Relaxed structures: amorphous Ge50Sb9Sn9Te32

A learned potential made each cell by melting and quenching, and DFT then relaxed it at 0 K.

A cell of the glass, with its volume free (Ge48Sb8Sn9Te31), relaxed in r2SCAN+rVV10:
96
Lattice="14.033 0 0 0 14.033 0 0 0 14.033" pbc="T T T"
Sb 2.504 8.158 0.259
Ge 0.28 9.714 0.382
Ge 12.73 6.226 0.596
Te 10.525 9.403 0.649
Te 4.452 10.225 0.591
Te 6 13.465 0.836
Sb 0.269 12.41 0.884
Ge 3.218 0.093 1
Te 13.439 2.194 0.964
Ge 7.158 2.338 1.011
Te 6.06 5.07 0.95
Te 7.715 7.361 0.986
Te 10.047 13.586 1.046
Ge 0.452 4.61 1.142
Te 10.502 5.03 1.163
Ge 12.686 8.405 1.727
Te 3.995 2.573 2.035
Ge 6.084 9.009 2.354
Sn 8.248 10.661 2.733
Ge 2.493 7.578 2.957
Sn 11.186 1.199 3.243
Te 12.712 12.194 3.21
Ge 1.361 5.331 3.328
Te 8.432 2.383 3.473
Ge 3.34 13.61 3.503
Ge 5.941 5.215 3.621
Sn 5.865 0.735 3.771
Ge 4.81 7.39 3.811
Ge 2.557 3.311 4.218
Ge 12.498 8.253 4.206
Sb 8.467 5.641 4.395
Te 3.87 11.15 4.356
Ge 1.921 9.421 4.598
Ge 13.597 6.119 4.804
Ge 13.72 10.347 4.76
Te 1.526 0.966 4.851
Sb 8.215 8.489 4.862
Te 7.346 12.43 4.867
Te 12.018 4.02 4.984
Ge 4.636 3.935 5.407
Sn 10.043 13.318 5.385
Ge 10.645 8.273 5.864
Ge 4.755 7.773 6.288
Te 5.665 1.78 6.432
Ge 2.414 8.351 6.778
Ge 0.739 6.509 6.914
Ge 6.609 9.295 6.909
Te 10.423 10.776 6.874
Ge 7.702 5.203 6.978
Ge 13.055 11.257 6.986
Ge 5.752 11.688 7.119
Te 1.551 4.06 7.185
Ge 5.254 5.536 7.165
Sb 8.804 2.732 7.391
Ge 11.119 4.25 7.441
Te 12.94 13.865 7.387
Ge 11.04 6.722 7.811
Te 2.401 12.217 7.811
Ge 10.192 0.155 8.008
Ge 13.237 7.413 8.654
Ge 1.874 9.795 8.699
Ge 8.86 6.395 8.822
Te 7.627 12.797 8.813
Ge 4.055 0.587 8.852
Ge 13.452 9.839 8.931
Te 7.441 8.504 9.324
Te 12.647 3.391 9.486
Te 4.699 5.185 9.74
Ge 5.477 2.584 9.867
Ge 7.981 2.765 9.985
Sn 0.433 12.937 9.996
Te 1.874 1.597 10.104
Sn 1.607 4.649 10.072
Sn 9.562 10.825 10.097
Te 5.046 10.575 10.179
Ge 10.45 13.511 10.482
Ge 0.449 7.195 10.822
Ge 4.6 13.063 10.871
Sb 8.685 5.095 11.17
Sn 2.49 9.434 11.332
Ge 8.643 0.862 11.486
Ge 11.284 4.431 11.481
Te 12.491 0.495 11.84
Sb 13.407 10.049 11.787
Sb 10.925 8.526 12.006
Ge 12.547 6.44 12.192
Ge 6.702 13.41 12.23
Te 2.443 12.456 12.318
Te 5.144 2.355 12.457
Sn 6.156 8.959 12.458
Te 8.101 11.117 12.734
Ge 2.471 1.76 12.863
Te 2.274 4.555 13.311
Ge 11.999 12.316 13.302
Ge 11.276 3.081 13.604
Ge 9.252 1.69 13.725

A cell of the glass, with its volume free (Ge51Sb10Sn9Te32), relaxed in r2SCAN+rVV10:
102
Lattice="14.3845 0 0 0 14.3845 0 0 0 14.3845" pbc="T T T"
Ge 12.39 11.082 0.126
Ge 10.971 2.199 0.302
Sn 5.895 3.942 0.284
Ge 6.784 13.555 0.262
Ge 11.987 6.097 0.535
Ge 1.382 5.248 0.592
Ge 14.194 9.398 0.614
Sn 4.126 0.13 0.819
Ge 2.144 10.256 0.878
Ge 1.659 2.694 0.977
Te 10.427 9.265 0.971
Ge 0.302 0.539 1.184
Te 3.826 6.297 1.318
Ge 12.284 0.66 1.611
Ge 11.351 12.82 1.564
Sb 8.931 3.053 1.861
Sb 14.058 7.023 2.004
Te 6.075 10.798 1.96
Ge 10.162 5.443 2.165
Sb 8.047 7.071 2.395
Sn 3.276 12.147 2.479
Te 3.624 2.259 2.701
Te 6.874 0.207 2.762
Te 0.618 13.358 3.302
Sb 6.262 5.131 3.518
Ge 10.855 9.896 3.509
Sb 13.585 3.389 3.725
Ge 12.109 1.175 3.942
Ge 10.591 12.358 3.881
Ge 9.809 1.892 4.146
Ge 11.604 5.136 4.188
Sn 2.297 5.477 4.322
Ge 8.14 12.75 4.28
Te 1.096 9.867 4.473
Te 8.968 8.465 4.784
Ge 12.916 9.041 4.827
Sn 6.614 10.4 4.825
Te 4.427 7.501 5.249
Te 4.215 12.823 5.328
Sn 2.049 0.631 5.394
Ge 12.421 13.51 5.395
Ge 8.68 0.34 5.741
Ge 7.54 4.233 5.661
Te 10.167 3.769 5.979
Te 3.819 3.744 6.087
Sb 12.617 6.72 6.142
Ge 2.578 9.052 6.428
Te 13.997 2.971 6.507
Ge 0.567 5.421 6.471
Te 6.775 1.891 6.697
Sb 12.819 10.789 6.909
Ge 3.605 11.146 7.259
Te 10.761 0.202 7.385
Te 7.622 5.969 7.614
Te 10.031 10.595 7.651
Te 0.582 13.639 7.727
Ge 5.297 7.255 7.894
Ge 3.85 5.248 8.235
Te 6.072 10.521 8.19
Sn 6.459 13.472 8.211
Sn 2.761 1.663 8.48
Ge 1.489 8.29 8.511
Ge 1.506 5.872 8.67
Ge 12.031 7.154 8.787
Ge 13.564 9.129 8.882
Ge 2.451 12.451 9.052
Sb 9.57 8.141 9.188
Ge 10.738 12.574 9.427
Te 0.303 2.346 9.901
Te 4.798 3.448 9.959
Te 11.058 3.431 10.176
Te 4.299 13.988 10.166
Ge 2.826 9.084 10.402
Sn 8.222 4.113 10.459
Te 8.266 13.018 10.463
Ge 0.445 4.828 10.614
Ge 12.456 5.548 10.631
Ge 5.191 9.647 10.646
Ge 1.626 11.12 10.947
Ge 13.712 10.328 11.048
Ge 8.658 1.26 11.137
Te 6.274 7.302 11.097
Te 10.265 8.877 11.892
Ge 11.761 11.63 11.908
Te 12.927 14.151 11.948
Ge 2.174 7.731 12.313
Ge 4.031 3.988 12.49
Ge 1.939 5.329 12.514
Ge 12.148 7.062 12.59
Sb 5.541 11.433 12.616
Ge 14.201 8.531 12.668
Ge 10.466 0.697 12.803
Te 6.77 1.406 13.018
Te 2.621 1.739 13.024
Ge 7.885 7.792 13.226
Sb 2.588 12.056 13.225
Te 8.357 5.081 13.406
Te 12.916 3.782 13.936
Ge 0.01 13.043 13.964
Te 9.487 12.927 14.059
Ge 5.841 9.281 14.157
Ge 3.505 8.461 14.261

A cell of the glass, with its volume free (Ge49Sb8Sn9Te32), relaxed in r2SCAN+rVV10:
98
Lattice="14.213 0 0 0 14.213 0 0 0 14.213" pbc="T T T"
Ge 13.529 5.571 0.073
Sb 1.93 9.208 0.2
Te 9.752 0.922 0.251
Sb 9.43 7.133 0.511
Ge 13.804 7.972 0.54
Ge 7.237 0.295 0.636
Sb 5.018 5.956 0.66
Ge 1.025 0.557 0.821
Ge 8.559 9.68 0.907
Te 2.322 2.843 1.118
Ge 13.147 11.987 1.189
Ge 2.771 13.139 1.372
Te 5.952 2.457 1.571
Ge 6.343 10.522 1.585
Ge 8.12 3.927 1.726
Ge 1.268 11.224 1.82
Ge 7.336 6.242 1.963
Ge 3.623 7.823 1.996
Te 12.459 4.42 2.108
Te 13.245 0.193 2.443
Ge 6.797 12.81 2.499
Ge 11.022 6.602 2.754
Ge 12.916 8.226 2.82
Ge 9.76 10.388 2.879
Ge 12.158 10.538 2.95
Ge 5.229 9.141 3.319
Te 9.281 12.914 3.326
Te 3.266 0.212 3.579
Te 9.577 2.982 3.722
Te 2.437 6.274 3.792
Ge 1.765 10.337 4.064
Sb 6.929 7.373 4.369
Ge 0.622 8.097 4.402
Ge 5.109 12.851 4.487
Ge 9.022 9.073 4.834
Ge 4.099 10.604 4.987
Sn 10.054 5.47 5.108
Ge 11.835 11.159 5.321
Sn 7.562 1.481 5.376
Te 5.565 3.625 5.44
Sn 1.644 3.038 5.599
Te 11.86 0.99 5.653
Sb 12.836 4.717 5.664
Te 0.19 11.762 5.761
Ge 0.265 0.368 5.958
Te 7.744 10.919 6.214
Sn 4.304 6.77 6.279
Ge 10.068 12.8 6.33
Te 11.229 8.855 6.524
Sb 13.939 7.198 6.794
Ge 3.984 2.043 6.864
Te 5.341 13.92 6.906
Ge 3.402 9.372 7.024
Ge 8.051 5.172 7.124
Te 2.042 5.422 7.467
Te 8.621 2.584 7.882
Sn 7.019 8.688 8.048
Ge 0.612 2.615 8.135
Ge 11.183 1.652 8.159
Sb 1.142 10.395 8.366
Te 12.548 3.99 8.463
Te 0.023 0.08 8.729
Te 9.836 6.37 8.801
Te 10.905 11.942 8.905
Sn 2.796 13.042 9.012
Ge 12.597 9.833 9.166
Te 4.709 10.283 9.181
Te 5.402 6.166 9.407
Te 4.255 2.16 9.61
Ge 1.958 3.315 10.081
Ge 2.446 9.061 10.357
Sn 10.474 0.191 10.545
Te 8.435 9.379 10.543
Te 0.075 6.846 10.717
Te 6.822 13.489 10.708
Ge 9.173 5.763 11.319
Ge 3.776 7.131 11.287
Ge 7.119 7.154 11.319
Ge 2.095 5.346 11.534
Ge 13.306 10.657 11.511
Te 12.11 2.78 11.718
Ge 2.379 12.85 11.743
Ge 0.461 2.374 11.836
Te 8.121 3.33 11.842
Ge 7.226 11.272 12.016
Ge 1.516 10.572 12.116
Sn 11.939 5.775 12.153
Te 12.486 13.155 12.369
Ge 0.597 0.095 12.64
Ge 5.834 0.503 12.835
Sn 5.285 3.256 12.848
Ge 5.481 7.828 13.032
Te 11.974 8.994 13.146
Ge 1.096 4.125 13.457
Sb 5.041 10.583 13.451
Ge 4.099 13.122 13.48
Te 9.255 11.698 13.609
Ge 9.759 3.556 14.045

A cell of the glass, with its volume free (Ge51Sb10Sn9Te32), relaxed in r2SCAN+rVV10:
102
Lattice="14.3089 0 0 0 14.3089 0 0 0 14.3089" pbc="T T T"
Ge 13.843 10.463 0.075
Sb 13.367 13.088 0.338
Te 10.903 4.194 0.47
Sb 0.563 6.614 0.625
Te 8.021 9.432 0.632
Ge 1.622 4.187 0.654
Te 6.232 4.077 0.781
Ge 3.211 7.254 0.877
Ge 4.312 11.063 1.044
Ge 14.277 2.443 1.123
Ge 8.274 0.547 1.435
Te 11.05 7.913 1.492
Ge 1.263 13.204 1.781
Sn 5.575 0.984 1.915
Ge 4.717 5.779 2.162
Sn 8.195 11.962 2.239
Ge 3.04 9.269 2.262
Sb 0.356 9.496 2.444
Te 11.499 12.478 2.369
Ge 12.659 3.773 2.467
Ge 1.303 1.109 2.715
Ge 2.975 4.218 2.733
Te 5.347 12.488 2.975
Ge 13.736 5.95 3.078
Ge 7.615 8.191 3.06
Te 8.968 5.957 3.237
Ge 3.542 1.964 3.328
Ge 10.29 0.503 3.434
Ge 12.548 8.162 3.754
Ge 5.676 7.061 4.043
Te 1.388 11.718 4.016
Ge 12.037 2.144 4.242
Te 8.098 2.479 4.421
Ge 1.281 4.93 4.443
Ge 3.74 8.445 4.485
Ge 14.217 1.115 4.729
Te 8.548 10.142 4.654
Sn 11.644 10.932 5.139
Ge 6.625 5.009 5.18
Ge 13.671 13.056 5.409
Sn 10.211 7.413 5.567
Ge 3.475 2.251 5.739
Ge 2.207 6.892 5.664
Sb 7.378 14.292 5.948
Ge 1.125 2.869 5.988
Te 10.252 13.699 5.976
Te 4.452 10.337 6.127
Te 12.42 5.512 6.194
Te 3.826 14.009 6.268
Te 0.439 8.597 6.542
Ge 11.531 3.049 6.559
Ge 9.057 3.258 6.786
Ge 4.955 3.907 6.84
Te 8.245 5.768 7.22
Ge 6.787 9.46 7.233
Sb 3.58 6.073 7.796
Te 11.033 9.548 7.787
Te 14.299 12.946 7.969
Ge 7.625 1.669 8.077
Te 7.017 12.052 8.118
Ge 13.49 6.93 8.345
Ge 0.71 3.023 8.427
Ge 2.443 13.752 8.465
Ge 5.42 2.526 8.888
Ge 1.184 5.4 8.851
Sn 10.01 12.207 8.894
Sb 12.505 2.141 8.98
Sb 3.102 9.379 8.965
Te 5.742 8.609 9.863
Ge 3.353 11.974 9.925
Sb 2.539 1.642 9.965
Sb 13.372 10.084 10.028
Te 8.996 0.721 10.086
Te 11.715 4.659 10.11
Te 6.52 4.589 10.197
Sn 9.51 7.491 10.234
Ge 5.679 12.669 10.358
Te 8.925 10.317 11.117
Te 12.042 12.325 11.221
Ge 1.166 5.804 11.3
Sn 6.327 0.812 11.54
Sn 9.038 3.661 11.533
Ge 6.345 10.613 11.542
Te 0.594 0.285 11.618
Sb 2.311 8.279 11.607
Te 12.16 7.983 11.661
Ge 2.024 12.357 12.012
Ge 0.682 10.305 12.217
Ge 13.226 5.433 12.433
Te 2.773 4.109 12.56
Ge 5.879 5.503 12.738
Te 8.522 6.418 12.804
Sn 12.895 2.579 13.121
Ge 4.455 7.653 13.111
Te 10.834 0.611 13.232
Ge 10.226 11.507 13.167
Te 7.526 13.313 13.6
Ge 5.665 9.735 13.776
Te 3.931 0.858 13.926
Ge 11.649 9.519 13.855
Ge 8.997 2.367 14.129
Ge 2.937 12.786 14.292

A cell of the glass, with its volume free (Ge49Sb8Sn9Te32), relaxed in r2SCAN+rVV10:
98
Lattice="14.0217 0 0 0 14.0217 0 0 0 14.0217" pbc="T T T"
Te 11.314 12.481 0.16
Sn 9 1.217 0.273
Sb 0.455 5.085 0.27
Ge 4.303 5.909 0.342
Te 7.169 12.896 0.38
Te 3.265 13.147 0.372
Sn 11.679 9.446 0.733
Te 0.541 9.944 0.663
Ge 3.672 3.61 1.417
Te 11.902 6.551 1.576
Ge 6.891 9.917 1.586
Sn 8.777 6.624 1.731
Sn 3.66 10.533 1.721
Te 7.335 3.234 1.753
Ge 5.249 13.874 1.968
Te 5.655 7.21 2.27
Ge 0.799 13.526 2.277
Te 12.318 2.368 2.522
Ge 10.945 12.663 2.736
Te 1.876 7.342 3.045
Ge 5.127 2.175 3.052
Ge 1.965 4.598 3.118
Ge 10.896 10.212 3.233
Te 8.768 13.974 3.391
Ge 12.809 13.986 3.642
Te 8.547 9.189 3.681
Te 1.369 11.323 3.744
Te 2.201 1.213 3.785
Sn 9.313 2.879 3.942
Te 5.317 12.023 3.856
Ge 13.768 3.897 4.118
Ge 12.636 6.086 4.103
Sn 4.321 7.709 4.978
Ge 0.408 7.529 5.252
Ge 2.923 12.988 5.35
Te 3.474 4.661 5.423
Te 10.408 5.734 5.356
Ge 11.788 9.919 5.538
Ge 5.463 0.91 5.667
Ge 0.219 9.895 6.049
Ge 12.368 13.838 6.046
Te 7.321 2.814 6.102
Te 7.002 6.689 6.352
Sb 8.523 13.23 6.395
Ge 13.465 3.249 6.566
Ge 10.884 11.962 6.638
Sb 11.023 2.026 6.662
Ge 10.832 7.952 6.766
Ge 1.758 6.165 6.878
Te 7.309 10.619 6.877
Ge 3.928 2.382 7.021
Te 3.621 10.463 7.021
Te 0.684 13.414 7.184
Ge 1.413 1.925 7.477
Ge 8.569 8.398 7.662
Ge 13.78 5.237 8.02
Te 5.459 -0.001 8.347
Ge 5.768 6.13 8.617
Ge 12.418 7.265 8.631
Ge 3.323 6.769 8.717
Ge 5.469 3.653 8.753
Sb 13.906 9.491 8.779
Ge 11.527 11.006 8.828
Ge 5.462 11.333 8.824
Sb 9.218 0.753 8.896
Ge 2.568 9.052 8.929
Te 9.552 4.586 8.951
Sn 11.971 2.703 9.709
Ge 7.679 2.804 9.668
Te 1.294 2.035 10.135
Ge 8.482 8.266 10.116
Ge 0.542 4.519 10.227
Te 12.289 13.244 10.183
Sb 5.864 8.283 10.431
Te 2.421 12.738 10.478
Ge 9.998 10.193 10.617
Ge 2.613 5.664 10.885
Ge 4.504 4.053 10.993
Ge 9.422 6.176 11.049
Te 8.266 12.157 10.973
Ge 11.751 6.926 11.053
Ge 2.625 10.193 11.134
Ge 9.994 0.128 11.569
Ge 11.907 9.204 12.042
Ge 0.201 12.685 11.997
Ge 12.998 5.016 12.072
Ge 0.232 10.209 12.096
Sn 5.205 12.902 12.078
Ge 7.865 2.721 12.178
Sb 6.008 5.947 12.266
Te 5.282 2.117 12.588
Te 11.532 2.88 12.626
Te 4.777 9.93 12.746
Ge 8.434 5.052 13.069
Sb 2.181 7.126 13.151
Te 1.911 2.65 13.677
Te 8.66 8.885 13.809
Sn 13.548 0.553 13.98

A cell of the glass, with its volume free (Ge51Sb10Sn9Te32), relaxed in r2SCAN+rVV10:
102
Lattice="14.4475 0 0 0 14.4475 0 0 0 14.4475" pbc="T T T"
Te 3.073 0.921 0.111
Te 9.154 14.443 0.346
Ge 12.365 5.048 0.578
Sb 4.763 9.648 0.572
Te 11.472 11.245 0.561
Ge 7.572 6.121 0.923
Sn 8.475 11.052 0.855
Ge 13.218 7.303 1.175
Ge 3.491 11.868 1.334
Ge 1.768 5.206 1.541
Ge 5.281 0.805 1.681
Ge 1.186 7.632 1.731
Te 9.152 8.255 1.787
Ge 0.023 1.698 2.115
Te 0.882 11.662 2.073
Ge 14.021 4.135 2.184
Ge 5.596 6.407 2.549
Sb 12.856 14.051 2.638
Te 8.742 4.33 2.701
Ge 3.761 4.891 2.921
Ge 4.602 8.623 3.008
Ge 4.744 13.168 3.047
Te 11.141 1.812 3.065
Sn 8.454 0.602 3.192
Ge 4.288 2.526 3.191
Ge 2.091 1.46 3.555
Te 12.518 7.516 3.696
Te 9.094 12.169 3.7
Ge 2.299 8.296 3.882
Ge 7.299 5.84 4.22
Ge 8.241 8.123 4.223
Ge 13.249 5.09 4.279
Ge 6.566 12.018 4.378
Ge 6.268 9.568 4.56
Ge 1.043 12.225 4.62
Ge 2.914 13.812 4.616
Ge 2.879 6.118 4.936
Ge 13.521 13.691 5.226
Te 5.579 2.191 5.444
Ge 11.934 3.098 5.529
Ge 1.375 2.631 5.586
Ge 0.836 4.99 5.626
Ge 1.51 9.986 5.604
Te 10.108 8.376 5.996
Ge 13.765 1.511 6.307
Te 9.699 1.771 6.516
Te 11.738 12.284 6.501
Sb 6.908 5.091 6.708
Ge 4.612 6.49 6.777
Ge 5.38 8.873 6.761
Te 6.872 12.992 6.774
Te 13.944 9.314 7.17
Te 3.533 10.666 7.191
Sb 3.423 14.191 7.228
Sb 3.418 2.606 7.294
Te 12.085 5.423 7.338
Ge 8.764 11.196 7.486
Ge 8.473 7.12 7.612
Ge 0.241 5.42 7.944
Ge 11.002 14.317 8.15
Sb 0.823 13.487 8.341
Sb 1.2 7.783 8.789
Te 7.129 9.127 8.768
Sb 13.57 1.3 8.948
Sn 8.579 3.216 8.966
Ge 10.159 5.978 9.143
Te 4.374 5.733 9.28
Te 8.941 13.03 9.545
Sb 0.95 3.518 9.654
Te 11.169 8.273 9.961
Sn 5.617 13.482 9.982
Te 6.098 1.964 10.163
Sn 1.845 10.821 10.321
Te 12.719 11.28 10.703
Te 2.262 13.653 10.831
Te 10.517 2.098 11.026
Ge 11.16 4.644 11.006
Te 4.536 10.032 11.031
Ge 13.592 4.907 11.094
Te 7.713 5.728 11.06
Ge 0.036 7.292 11.156
Ge 4.158 7.461 11.253
Sn 3.397 2.805 12.244
Ge 13.558 9.344 12.248
Sn 10.471 12.307 12.242
Te 8.515 9.983 12.336
Ge 7.4 2.861 12.456
Ge 2.106 6.942 12.494
Ge 10.309 8.126 12.499
Te 6.074 12.965 12.962
Sb 9.725 5.572 13.133
Sn 6.064 6.958 13.073
Te 1.105 10.706 13.244
Ge 14.004 4.265 13.372
Ge 3.411 12.937 13.497
Ge 1.957 4.706 13.589
Te 13.736 1.583 13.829
Te 5.443 4.138 13.885
Ge 6.746 0.867 14.035
Ge 12.046 8.898 14.104
Sn 10.814 2.503 14.322
Ge 2.391 8.613 14.277
